Relaxed point defects in Ga2SnTe (I-42d)

Each is one defect in a periodic cell, named by the atoms that it adds and removes. Nearby atoms may have rearranged, and its site needn't be the most stable one. Unless it was free, the lattice is the bulk crystal's, which may come from another functional.

One interstitial Sn atom (Ga24Sn13Te12, charge +4), relaxed in r2SCAN+rVV10:
49
Lattice="3.0799 -9.2397 -6.2137 3.0799 9.2397 -6.2137 9.2397 -3.0799 6.2137" pbc="T T T"
Sn 6.24 -2.974 -9.384
Sn 6.217 2.882 -9.37
Te 9.43 -0.178 -9.208
Ga 4.596 -4.515 -7.84
Ga 7.672 -1.612 -7.673
Ga 4.628 1.597 -7.71
Te 6.17 -6.162 -6.269
Sn 3.125 -3.029 -6.278
Sn 9.262 -3.047 -6.222
Te 6.137 0.009 -6.157
Sn 9.153 3.042 -6.225
Sn 3.102 3.12 -6.228
Sn 3.856 8.092 -5.577
Sn 14.475 -1.944 -5.419
Ga 7.776 -4.571 -4.718
Ga 10.622 -1.413 -4.712
Ga 4.597 4.636 -4.723
Ga 4.857 -7.888 -4.57
Ga 4.449 -1.508 -4.637
Ga 7.74 1.556 -4.611
Ga 13.638 -4.597 -4.526
Te 12.353 2.886 -3.262
Sn 9.236 -6.09 -3.198
Te 6.15 -3.048 -3.193
Sn 9.201 0.04 -3.091
Sn 3.041 0.085 -3.107
Te 6.14 3.114 -3.084
Sn 9.376 5.998 -3.117
Te 12.145 -2.983 -3.01
Ga 1.574 -1.668 -1.816
Ga 10.616 -10.636 -1.733
Ga 7.604 -7.434 -1.71
Ga 4.724 -4.742 -1.698
Ga 7.68 -1.451 -1.589
Ga 10.793 1.421 -1.566
Ga 7.693 4.754 -1.564
Ga 10.68 -4.747 -1.528
Ga 4.622 1.444 -1.548
Te 9.084 -9.037 -0.15
Te 3.243 -3.129 -0.079
Sn 6.184 0.003 -0.054
Te 9.232 3.099 -0.063
Te 9.219 -3.066 -0.023
Ga 10.983 -7.813 1.39
Ga 7.689 -4.735 1.452
Ga 4.931 -1.624 1.523
Ga 10.858 -1.525 1.501
Ga 7.556 1.588 1.472
Te 9.24 0.08 3.011

One interstitial Sn atom (Ga24Sn13Te12, charge -2), relaxed in r2SCAN+rVV10:
49
Lattice="3.0799 -9.2397 -6.2137 3.0799 9.2397 -6.2137 9.2397 -3.0799 6.2137" pbc="T T T"
Sn 6.176 -0.239 -12.114
Ga 5.484 -1.507 -9.883
Sn 6.133 3.108 -9.24
Sn 6.715 -3.831 -8.549
Ga 7.451 -1.224 -8.105
Ga 4.327 -4.913 -7.873
Ga 4.44 1.852 -7.644
Sn 8.978 -2.939 -6.564
Te 6.149 -6.276 -6.212
Te 6.007 0.097 -6.239
Ga 10.777 -1.74 -4.9
Ga 7.814 -4.551 -4.791
Ga 7.897 1.35 -4.751
Ga 4.497 4.654 -4.785
Ga 4.478 -1.632 -4.682
Ga 4.498 -7.666 -4.624
Te 6.043 2.791 -3.391
Sn 9.332 -6.08 -3.275
Sn 9.32 -0.25 -3.295
Te 6.332 -9.023 -3.175
Sn 9.067 6.155 -3.151
Te 6.162 -3.096 -3.113
Sn 3.032 -0.088 -3.111
Te 12.321 3.069 -3.114
Te 12.486 -3.078 -3.038
Ga 7.247 4.689 -1.986
Ga 10.471 1.525 -1.775
Ga 7.853 -7.421 -1.566
Ga 10.833 -4.72 -1.624
Ga 7.754 -1.446 -1.575
Ga 4.638 -4.716 -1.493
Ga 1.521 -1.461 -1.461
Ga 4.636 1.294 -1.545
Ga 10.551 -11.371 -1.199
Te 9.202 3.543 -0.58
Sn 12.347 -6.242 -0.111
Te 9.305 -9.201 -0.015
Sn 6.211 -6.162 0.036
Te 9.258 -3.151 -0.017
Sn 6.466 0.233 -0.016
Sn 11.953 0.218 -0.012
Te 3.241 -2.947 0.064
Ga 4.971 -1.258 1.511
Ga 10.944 -7.663 1.578
Ga 7.585 -4.598 1.62
Ga 10.812 -1.569 1.609
Ga 7.993 1.672 1.629
Sn 10.609 2.299 1.796
Te 8.932 -0.592 3.321

One interstitial Sn atom (Ga24Sn13Te12, charge -4), loosely relaxed in r2SCAN+rVV10:
49
Lattice="3.0799 -9.2397 -6.2137 3.0799 9.2397 -6.2137 9.2397 -3.0799 6.2137" pbc="T T T"
Sn 6.2 -0.169 -12.2
Te 9.269 0.046 -9.193
Sn 6.251 -2.914 -9.06
Ga 4.703 -4.571 -7.72
Ga 7.749 -1.537 -7.444
Sn 3.179 -2.988 -6.28
Te 6.085 0.151 -6.278
Te 6.177 -6.215 -6.118
Sn 9.289 -3.066 -6.126
Te 12.405 0.041 -6.072
Sn 9.35 3.052 -6.101
Sn 3.654 2.493 -5.66
Ga 4.221 4.897 -4.803
Ga 4.624 -1.488 -4.679
Ga 13.929 -4.87 -4.578
Ga 7.889 -4.68 -4.607
Ga 10.714 -1.53 -4.597
Ga 7.733 1.527 -4.636
Ga 4.48 -7.706 -4.53
Te 5.927 3.21 -3.338
Sn 9.451 -6.279 -3.228
Te 6.161 -3.162 -3.089
Te 12.334 -3.05 -3.12
Sn 3.097 -0.088 -3.067
Sn 9.1 -0.114 -3.103
Sn 3.09 -6.04 -3.045
Ga 13.184 -0.736 -2.049
Ga 11.262 0.755 -1.914
Ga 7.392 4.977 -1.834
Ga 10.809 -4.723 -1.604
Ga 4.663 1.479 -1.637
Ga 7.859 -7.537 -1.523
Ga 7.629 -1.52 -1.478
Te 8.735 2.83 -1.518
Ga 4.68 -4.761 -1.411
Ga 1.639 -1.441 -1.421
Ga 10.785 -11.053 -1.278
Te 9.165 -3.203 0.014
Sn 6.309 0.234 -0.036
Te 3.211 -3.017 0.115
Sn 10.502 1.969 0.503
Ga 4.859 -1.239 1.527
Ga 8.075 1.495 1.498
Ga 11.026 -7.488 1.589
Ga 10.765 -1.642 1.683
Ga 7.542 -4.6 1.753
Sn 6.112 -2.866 3.125
Te 9.308 -6.131 3.178
Te 9.208 -0.199 3.419

One interstitial Sn atom (Ga24Sn13Te12, charge +1, atomic moments summing to 0.6 μB), relaxed in r2SCAN+rVV10:
49
Lattice="3.0799 -9.2397 -6.2137 3.0799 9.2397 -6.2137 9.2397 -3.0799 6.2137" pbc="T T T"
Sn 6.137 -3.007 -9.372
Ga 4.454 -4.528 -7.934
Ga 7.853 -1.448 -7.948
Ga 4.612 1.815 -7.805
Te 6.151 0.185 -6.292
Sn 3.096 -9.195 -6.231
Te 6.166 -6.135 -6.249
Sn 6.162 -2.985 -6.201
Sn 9.305 -2.986 -6.247
Ga 4.505 -7.626 -4.692
Ga 13.933 -4.508 -4.662
Ga 4.506 4.663 -4.66
Ga 4.433 -1.423 -4.573
Ga 10.663 -1.414 -4.647
Ga 7.805 1.604 -4.619
Ga 7.953 -4.601 -4.519
Te 6.283 -9.073 -3.231
Sn 3.135 -6.077 -3.117
Te 12.326 -2.945 -3.13
Sn 9.223 0.066 -3.08
Te 6.119 3.115 -3.121
Sn 9.215 6.175 -3.104
Sn 9.379 -6.158 -3.014
Sn 2.982 0.09 -3.05
Te 6.173 -3.043 -2.932
Ga 10.845 -4.558 -1.578
Ga 4.633 1.456 -1.569
Ga 7.679 4.719 -1.578
Ga 10.748 -10.887 -1.54
Ga 7.743 -7.513 -1.498
Ga 4.631 -4.707 -1.473
Ga 1.52 -1.44 -1.53
Ga 7.761 -1.368 -1.483
Ga 10.77 1.506 -1.544
Te 9.255 -9.202 0
Sn 6.177 -6.127 0.045
Sn 12.235 -6.122 -0.022
Te 9.25 -3.05 0.005
Te 3.074 -3.044 0.013
Sn 6.161 0.045 -0.013
Sn 12.296 0.075 -0.005
Te 9.233 3.146 -0.003
Ga 4.764 -1.517 1.525
Ga 10.882 -1.503 1.518
Ga 7.588 1.594 1.518
Ga 10.872 -7.668 1.59
Ga 7.605 -4.57 1.575
Te 9.139 -0.051 3.009
Te 9.231 -6.119 3.106

One interstitial Sn atom (Ga24Sn13Te12, charge +3, atomic moments summing to 0.6 μB), relaxed in r2SCAN+rVV10:
49
Lattice="3.0799 -9.2397 -6.2137 3.0799 9.2397 -6.2137 9.2397 -3.0799 6.2137" pbc="T T T"
Sn 6.225 -3.008 -9.361
Sn 6.146 2.909 -9.394
Te 9.395 -0.132 -9.262
Ga 4.584 -4.501 -7.816
Ga 7.673 -1.592 -7.701
Ga 4.597 1.63 -7.703
Te 6.19 -6.123 -6.285
Sn 3.104 -3.031 -6.26
Sn 9.252 -3.038 -6.248
Te 6.137 0.023 -6.181
Sn 9.21 3.015 -6.236
Sn 14.553 -2.015 -5.485
Sn 3.976 8.084 -5.499
Ga 7.801 -4.56 -4.715
Ga 10.605 -1.432 -4.711
Ga 4.585 4.641 -4.727
Ga 4.843 -7.776 -4.594
Ga 4.459 -1.505 -4.646
Ga 7.751 1.565 -4.632
Ga 13.685 -4.603 -4.522
Sn 9.228 -6.088 -3.18
Te 6.156 -3.049 -3.193
Te 12.315 2.933 -3.208
Sn 9.195 0.04 -3.099
Sn 3.028 0.065 -3.106
Te 6.131 3.107 -3.107
Sn 9.336 6.026 -3.13
Te 12.161 -2.987 -3.027
Ga 1.636 -1.714 -1.762
Ga 10.622 -10.647 -1.737
Ga 7.649 -7.484 -1.682
Ga 4.777 -4.834 -1.744
Ga 7.674 -1.444 -1.584
Ga 4.618 1.434 -1.558
Ga 7.672 4.752 -1.578
Ga 10.7 -4.732 -1.531
Ga 10.765 1.419 -1.546
Te 9.111 -9.074 -0.118
Te 3.278 -3.229 -0.129
Te 9.219 3.119 -0.056
Te 9.208 -3.066 -0.027
Sn 6.174 0.012 -0.049
Sn 12.31 0.033 0.012
Ga 10.941 -7.76 1.444
Ga 7.658 -4.704 1.472
Ga 4.883 -1.627 1.5
Ga 10.839 -1.535 1.518
Ga 7.547 1.6 1.488
Te 9.231 0.087 3.018

One interstitial Sn atom (Ga24Sn13Te12, charge -1, atomic moments summing to 0.6 μB), loosely relaxed in r2SCAN+rVV10:
49
Lattice="3.0799 -9.2397 -6.2137 3.0799 9.2397 -6.2137 9.2397 -3.0799 6.2137" pbc="T T T"
Sn 6.209 -0.209 -12.172
Ga 5.547 -1.477 -9.948
Sn 6.126 3.12 -9.266
Sn 6.732 -3.84 -8.52
Ga 7.397 -1.216 -8.055
Ga 4.327 -4.939 -7.825
Ga 4.401 1.878 -7.712
Sn 8.972 -2.918 -6.532
Te 6.169 -6.268 -6.203
Te 5.982 0.163 -6.232
Ga 10.765 -1.707 -4.877
Ga 7.857 -4.571 -4.774
Ga 7.925 1.383 -4.764
Ga 4.516 -1.624 -4.693
Ga 4.52 4.64 -4.744
Ga 4.499 -7.663 -4.628
Te 6.063 2.808 -3.375
Sn 9.376 -6.108 -3.253
Sn 9.317 -0.212 -3.253
Te 6.291 -9.056 -3.162
Sn 9.08 6.139 -3.177
Te 6.181 -3.12 -3.126
Te 12.488 -3.092 -3.073
Sn 3.062 -0.11 -3.112
Te 12.296 3.084 -3.106
Ga 7.228 4.747 -2.001
Ga 10.435 1.591 -1.721
Ga 7.868 -7.485 -1.591
Ga 10.854 -4.709 -1.614
Ga 7.749 -1.472 -1.587
Ga 4.652 -4.747 -1.511
Ga 1.533 -1.477 -1.488
Ga 4.634 1.3 -1.546
Ga 10.55 -11.376 -1.231
Te 9.039 3.51 -0.499
Sn 12.356 -6.224 -0.098
Te 9.317 -9.228 -0.024
Sn 6.256 -6.169 -0.003
Te 9.288 -3.127 -0.024
Te 3.212 -2.997 0.044
Sn 6.423 0.164 -0.025
Sn 11.968 0.255 0.015
Ga 4.905 -1.304 1.513
Ga 10.92 -7.648 1.569
Ga 7.602 -4.59 1.583
Ga 10.856 -1.569 1.627
Ga 7.957 1.652 1.554
Sn 10.595 2.307 1.899
Te 8.952 -0.589 3.309

One interstitial Sn atom (Ga24Sn13Te12, charge -3, atomic moments summing to 0.5 μB), loosely relaxed in r2SCAN+rVV10:
49
Lattice="3.0799 -9.2397 -6.2137 3.0799 9.2397 -6.2137 9.2397 -3.0799 6.2137" pbc="T T T"
Sn 6.204 -0.112 -12.231
Te 9.268 0.01 -9.213
Sn 6.262 -2.952 -8.974
Ga 4.682 -4.606 -7.687
Ga 7.738 -1.493 -7.405
Sn 3.184 -2.986 -6.269
Te 6.051 0.169 -6.274
Sn 9.245 -3.148 -6.191
Te 6.19 -6.221 -6.097
Te 12.399 0.02 -6.094
Sn 9.339 3.06 -6.11
Sn 3.383 2.77 -5.797
Ga 10.75 -1.671 -4.721
Ga 4.667 -1.523 -4.667
Ga 7.757 1.496 -4.658
Ga 4.269 4.933 -4.701
Ga 7.912 -4.714 -4.575
Ga 4.499 -7.711 -4.523
Ga 14.062 -4.769 -4.481
Te 5.872 3.119 -3.398
Sn 9.456 -6.291 -3.156
Sn 9.18 -0.217 -3.249
Te 6.226 -3.142 -3.058
Te 12.35 -3.047 -3.097
Sn 3.127 -6.044 -3.032
Sn 3.171 -0.164 -2.994
Ga 13.135 -0.64 -2.134
Ga 11.143 0.872 -1.898
Ga 7.327 4.915 -1.922
Ga 10.801 -4.694 -1.557
Ga 4.672 1.465 -1.575
Te 8.641 2.742 -1.602
Ga 7.817 -7.563 -1.52
Ga 7.71 -1.448 -1.49
Ga 4.702 -4.728 -1.42
Ga 1.597 -1.469 -1.418
Ga 10.732 -11.073 -1.31
Sn 6.368 0.26 -0.012
Te 9.235 -3.121 0.068
Te 3.19 -3.033 0.113
Sn 10.385 2.196 0.502
Ga 4.87 -1.262 1.492
Ga 11.043 -7.53 1.575
Ga 8.088 1.479 1.607
Ga 7.568 -4.594 1.728
Ga 10.87 -1.698 1.786
Sn 6.082 -2.915 3.099
Te 9.31 -6.147 3.159
Te 9.25 -0.248 3.409

One interstitial Ga atom (Ga25Sn12Te12, charge +3), relaxed in r2SCAN+rVV10:
49
Lattice="3.0799 -9.2397 -6.2137 3.0799 9.2397 -6.2137 9.2397 -3.0799 6.2137" pbc="T T T"
Sn 6.364 -3.111 -9.211
Ga 4.646 1.596 -7.894
Ga 4.652 -4.583 -7.747
Ga 7.7 -1.437 -7.65
Te 6.171 -6.21 -6.206
Sn 3.099 -3.085 -6.227
Sn 9.168 -3.074 -6.205
Te 12.304 0.01 -6.192
Te 6.097 0.098 -6.151
Ga 7.768 -4.641 -4.66
Ga 13.998 -4.637 -4.714
Ga 10.7 -1.589 -4.682
Ga 4.653 4.582 -4.689
Ga 4.484 -7.664 -4.63
Ga 4.534 -1.594 -4.648
Ga 7.881 1.551 -4.642
Te 6.136 -9.186 -3.107
Sn 9.231 -6.163 -3.118
Sn 3.08 -6.062 -3.107
Te 12.321 -3.155 -3.114
Te 6.158 -3.106 -3.096
Sn 3.083 -0.056 -3.091
Sn 9.238 -0.096 -3.107
Te 6.169 3.006 -3.108
Ga 7.536 4.836 -1.701
Ga 10.776 -4.777 -1.565
Ga 10.701 1.486 -1.629
Ga 7.704 -7.587 -1.548
Ga 4.639 -4.724 -1.506
Ga 1.56 -1.5 -1.549
Ga 7.709 -1.503 -1.535
Ga 4.618 1.382 -1.549
Ga 10.679 -10.972 -1.407
Te 9.133 3.194 -0.131
Sn 6.198 -6.15 0.005
Te 3.143 -3.052 0.011
Te 9.265 -3.123 -0.027
Sn 0.088 -0.007 -0.001
Sn 6.18 -0.029 -0.028
Sn 12.331 0.008 -0.029
Ga 10.848 -7.67 1.547
Ga 10.897 -1.63 1.545
Ga 7.551 1.546 1.518
Ga 7.596 -4.597 1.551
Ga 4.718 -1.476 1.587
Ga 10.852 1.637 1.564
Te 9.223 -6.138 3.108
Sn 6.165 -3.044 3.079
Te 9.179 -0.081 3.111

Te in place of one Ga atom (Ga23Sn12Te13, charge +3), relaxed in r2SCAN+rVV10:
48
Lattice="3.0799 -9.2397 -6.2137 3.0799 9.2397 -6.2137 9.2397 -3.0799 6.2137" pbc="T T T"
Sn 6.222 -3.183 -9.322
Sn 6.103 3.02 -9.276
Te 9.318 -0.456 -8.984
Ga 4.252 -4.324 -7.997
Ga 4.623 1.505 -7.72
Ga 7.539 -1.851 -7.529
Te 6.17 -5.694 -6.662
Sn 15.38 -3.074 -6.205
Sn 3.15 3.07 -6.219
Sn 9.412 -3.134 -6.135
Te 6.169 -0.034 -6.111
Te 4.98 -7.697 -4.652
Ga 7.681 -4.533 -4.706
Ga 7.893 1.535 -4.662
Ga 4.622 4.563 -4.672
Ga 4.429 -1.497 -4.643
Ga 10.723 -1.52 -4.568
Ga 13.949 -4.585 -4.52
Sn 9.14 -6.199 -3.217
Te 6.051 -3.068 -3.124
Sn 3.014 0.05 -3.093
Te 6.255 3.08 -3.129
Te 12.256 -3.153 -3.007
Sn 9.228 0.006 -3.041
Ga 7.626 -7.667 -1.58
Ga 7.565 -1.392 -1.578
Ga 10.86 1.415 -1.562
Ga 4.559 1.568 -1.632
Ga 7.778 4.723 -1.595
Ga 10.764 -10.797 -1.535
Ga 4.631 -4.774 -1.537
Ga 10.514 -4.715 -1.544
Ga 1.585 -1.449 -1.499
Te 9.241 -9.205 0.014
Sn 6.21 -6.153 -0.001
Sn 12.185 -6.029 -0.026
Te 3.129 -3.1 0.014
Te 9.136 -2.996 -0.028
Sn 6.035 0.108 -0.037
Te 9.357 3.13 -0.008
Ga 7.583 1.619 1.407
Ga 10.941 -7.735 1.494
Ga 10.875 -1.538 1.489
Ga 7.701 -4.674 1.558
Ga 4.837 -1.603 1.566
Te 9.136 0.021 2.958
Te 9.339 -6.19 3.134
Sn 6.298 -3.134 3.109

Te in place of one Sn atom (Ga64Sn31Te33, charge +2), relaxed in r2SCAN+rVV10:
128
Lattice="12.3197 12.3197 0 -12.3197 12.3197 0 0 12.3197 12.4275" pbc="T T T"
Sn -6.159 6.166 0.008
Sn 0 6.191 0.005
Sn 6.161 6.166 0
Te -3.078 9.239 0.004
Te 3.075 9.235 0.002
Sn -6.131 12.323 0.005
Sn 0.001 12.325 0.004
Sn 6.133 12.325 0.004
Te -3.076 15.391 0.003
Te 3.079 15.389 0.001
Te 9.235 15.398 0.028
Sn 0.001 18.452 0.003
Te 3.076 21.55 0.019
Te 0 24.636 0.003
Ga -1.438 4.666 1.549
Ga -7.562 10.78 1.542
Ga 4.731 16.928 1.541
Ga 1.437 19.97 1.549
Ga -4.732 7.708 1.554
Ga 1.435 7.709 1.567
Ga -1.428 10.783 1.552
Ga 4.716 10.774 1.555
Ga -4.716 13.862 1.566
Ga 1.431 13.854 1.559
Ga 7.56 13.854 1.552
Ga -7.585 16.946 1.573
Ga -1.437 16.926 1.56
Ga -4.736 20.007 1.585
Ga -10.828 13.987 1.658
Ga -1.496 22.977 1.657
Te 3.076 6.16 3.112
Sn -0.002 9.25 3.109
Sn 6.147 9.246 3.108
Te -9.239 12.307 3.085
Te -3.076 12.313 3.113
Te 3.078 12.311 3.111
Te 9.239 12.329 3.096
Sn -6.152 15.403 3.109
Sn 0.003 15.4 3.108
Sn 6.156 15.409 3.115
Te -3.074 18.469 3.113
Te 3.092 18.468 3.106
Te 9.228 18.484 3.117
Sn 0.086 21.531 3.147
Sn 6.161 21.565 3.117
Sn 12.233 15.439 3.154
Ga -1.532 7.809 4.66
Ga -4.62 10.679 4.664
Ga 1.544 10.667 4.657
Ga -7.691 13.984 4.667
Ga -1.542 13.972 4.655
Ga 4.62 13.959 4.659
Ga -10.764 16.831 4.666
Ga -4.621 16.829 4.668
Ga 1.537 16.83 4.653
Ga 7.699 16.829 4.663
Ga -7.696 20.126 4.671
Ga -1.551 20.129 4.666
Ga 4.621 20.13 4.663
Ga -4.628 22.964 4.669
Ga 1.563 23.018 4.696
Ga -1.558 26.266 4.706
Sn -3.084 9.236 6.207
Sn 3.079 9.248 6.213
Te 0.003 12.314 6.209
Sn -3.076 15.401 6.212
Sn 3.091 15.42 6.203
Sn 9.228 15.415 6.233
Te -6.16 18.469 6.215
Te 0.002 18.471 6.207
Te 6.161 18.475 6.216
Sn -3.074 21.566 6.224
Sn 3.092 21.561 6.227
Te -6.163 24.633 6.22
Te -0.001 24.631 6.225
Te 6.16 24.632 6.222
Sn 3.079 27.719 6.221
Te -0.001 30.789 6.217
Ga -1.618 10.755 7.74
Ga 1.627 13.883 7.727
Ga -4.507 13.867 7.762
Ga -7.802 16.932 7.769
Ga -1.671 16.949 7.768
Ga 4.513 16.941 7.774
Ga -10.647 20.009 7.761
Ga -4.516 20.015 7.757
Ga 1.64 20.02 7.763
Ga 7.81 20.019 7.766
Ga -7.803 23.078 7.776
Ga -1.649 23.092 7.784
Ga 4.511 23.102 7.782
Ga -4.512 26.17 7.771
Ga 1.652 26.181 7.773
Ga -1.638 29.255 7.78
Sn 3.121 12.416 9.279
Te 0.015 15.395 9.339
Sn -3.08 18.498 9.323
Sn 3.084 18.493 9.314
Sn 9.238 18.486 9.316
Te 6.156 21.545 9.326
Te -6.152 21.555 9.325
Te 0.001 21.552 9.325
Sn -3.074 24.648 9.323
Sn 3.075 24.642 9.325
Sn 9.21 24.558 9.286
Te -6.147 27.728 9.323
Te 0.002 27.71 9.325
Te 6.163 27.704 9.324
Sn 3.084 30.792 9.322
Te -0.001 33.87 9.347
Ga -1.662 13.819 10.776
Ga -10.652 23.157 10.773
Ga -4.626 17.058 10.856
Ga 1.538 17.085 10.882
Ga -7.692 19.903 10.858
Ga -1.546 19.921 10.875
Ga 4.612 19.909 10.885
Ga -4.606 23.206 10.87
Ga 1.536 23.211 10.878
Ga 7.658 23.201 10.89
Ga -7.648 26.079 10.886
Ga -1.536 26.067 10.878
Ga 4.61 26.073 10.869
Ga -4.607 29.373 10.887
Ga 1.548 29.357 10.87
Ga -1.533 32.197 10.886
Te 3.085 15.395 12.402
Te 9.239 21.546 12.417

Sn in place of one Ga atom (Ga63Sn33Te32, charge +1), relaxed in r2SCAN+rVV10:
128
Lattice="12.3197 12.3197 0 -12.3197 12.3197 0 0 12.3197 12.4275" pbc="T T T"
Sn -6.162 6.167 0.002
Te -3.08 9.233 0.001
Te 3.082 9.237 0.001
Sn -6.141 12.327 -0.001
Sn 0.001 12.327 0.003
Sn 6.155 12.326 -0.001
Te -3.08 15.393 0.001
Te 3.076 15.394 0.003
Te 9.231 15.399 0.006
Sn -0.004 18.483 0.001
Ga -1.457 4.661 1.524
Ga -7.56 10.75 1.516
Ga -1.43 10.781 1.548
Ga 4.728 16.94 1.546
Ga -4.733 7.701 1.552
Ga 1.432 7.712 1.559
Ga 4.729 10.782 1.552
Sn -10.915 13.87 1.561
Ga -4.721 13.86 1.561
Ga 1.427 13.859 1.56
Ga 7.581 13.857 1.558
Ga -1.432 16.939 1.552
Ga -7.555 16.971 1.584
Ga -4.731 20.019 1.565
Ga 1.428 20.009 1.559
Ga -1.458 23.06 1.577
Te 3.076 6.16 3.109
Sn -6.156 9.238 3.111
Sn 6.155 9.246 3.106
Sn -0.001 9.253 3.107
Te -3.08 12.312 3.108
Te 3.08 12.315 3.107
Sn -6.148 15.402 3.114
Sn -0.003 15.406 3.106
Sn 6.156 15.408 3.105
Te -3.082 18.472 3.108
Te 3.077 18.471 3.106
Te 9.232 18.489 3.115
Sn -0.001 21.546 3.117
Te -3.088 24.624 3.108
Sn 12.204 15.519 3.231
Te 3.138 24.562 3.171
Ga -1.539 7.824 4.663
Ga -4.622 10.672 4.659
Ga 1.543 10.671 4.658
Ga -7.677 13.994 4.692
Ga -1.543 13.973 4.657
Ga 4.621 13.969 4.659
Ga -4.615 16.834 4.665
Ga 1.533 16.829 4.658
Ga 7.698 16.827 4.656
Ga -10.75 16.864 4.706
Ga -7.696 20.133 4.666
Ga -1.551 20.122 4.67
Ga 4.615 20.128 4.657
Ga -4.628 22.976 4.669
Ga 1.513 22.958 4.698
Ga -1.58 26.244 4.703
Sn 3.08 9.247 6.211
Sn -3.085 9.25 6.217
Te -0.003 12.313 6.207
Sn -3.078 15.406 6.212
Sn 3.08 15.41 6.207
Sn 9.228 15.415 6.232
Te -6.161 18.472 6.215
Te -0.002 18.472 6.214
Te 6.161 18.475 6.21
Te 12.313 18.489 6.228
Sn -3.083 21.562 6.221
Sn 3.089 21.556 6.229
Te -6.159 24.634 6.212
Te -0.002 24.631 6.228
Te 6.159 24.632 6.218
Sn 3.083 27.722 6.24
Ga 1.648 13.857 7.746
Ga -1.649 10.782 7.767
Ga -4.515 13.865 7.753
Ga -7.799 16.943 7.782
Ga -1.657 16.944 7.766
Ga 4.511 16.937 7.765
Ga -10.658 20.018 7.763
Ga -4.513 20.017 7.767
Ga 1.639 20.016 7.763
Ga 7.808 20.021 7.765
Ga -7.8 23.09 7.762
Ga -1.658 23.089 7.781
Ga 4.508 23.104 7.779
Ga -4.512 26.168 7.767
Ga 1.646 26.182 7.782
Ga -1.646 29.26 7.781
Sn -3.096 12.323 9.305
Sn 3.086 12.33 9.295
Te 0.005 15.396 9.309
Sn -9.241 18.482 9.323
Sn -3.081 18.486 9.32
Sn 3.092 18.498 9.307
Sn 9.236 18.489 9.321
Te -6.161 21.551 9.322
Te 0.001 21.553 9.323
Te 6.159 21.554 9.323
Sn -3.079 24.644 9.325
Sn 3.079 24.646 9.329
Te -6.15 27.719 9.314
Te -0.002 27.715 9.331
Te 6.164 27.711 9.323
Te 0 33.865 9.309
Ga -1.581 13.795 10.834
Ga 1.52 17.084 10.839
Ga -10.749 23.181 10.831
Ga -7.665 26.041 10.841
Ga -4.626 17.059 10.869
Ga -7.698 19.903 10.87
Ga -1.548 19.916 10.869
Ga 4.62 19.913 10.877
Ga -4.615 23.201 10.869
Ga 1.538 23.212 10.878
Ga 7.694 23.214 10.874
Ga -1.54 26.066 10.878
Ga 4.617 26.076 10.876
Ga -4.615 29.372 10.879
Ga 1.541 29.371 10.878
Ga -1.539 32.227 10.874
Sn 12.21 24.539 12.313
Te 3.153 15.461 12.353
Sn 0.006 18.505 12.423
Sn 6.168 18.495 12.425
Te 9.231 21.548 12.425
Te 3.076 33.865 12.425
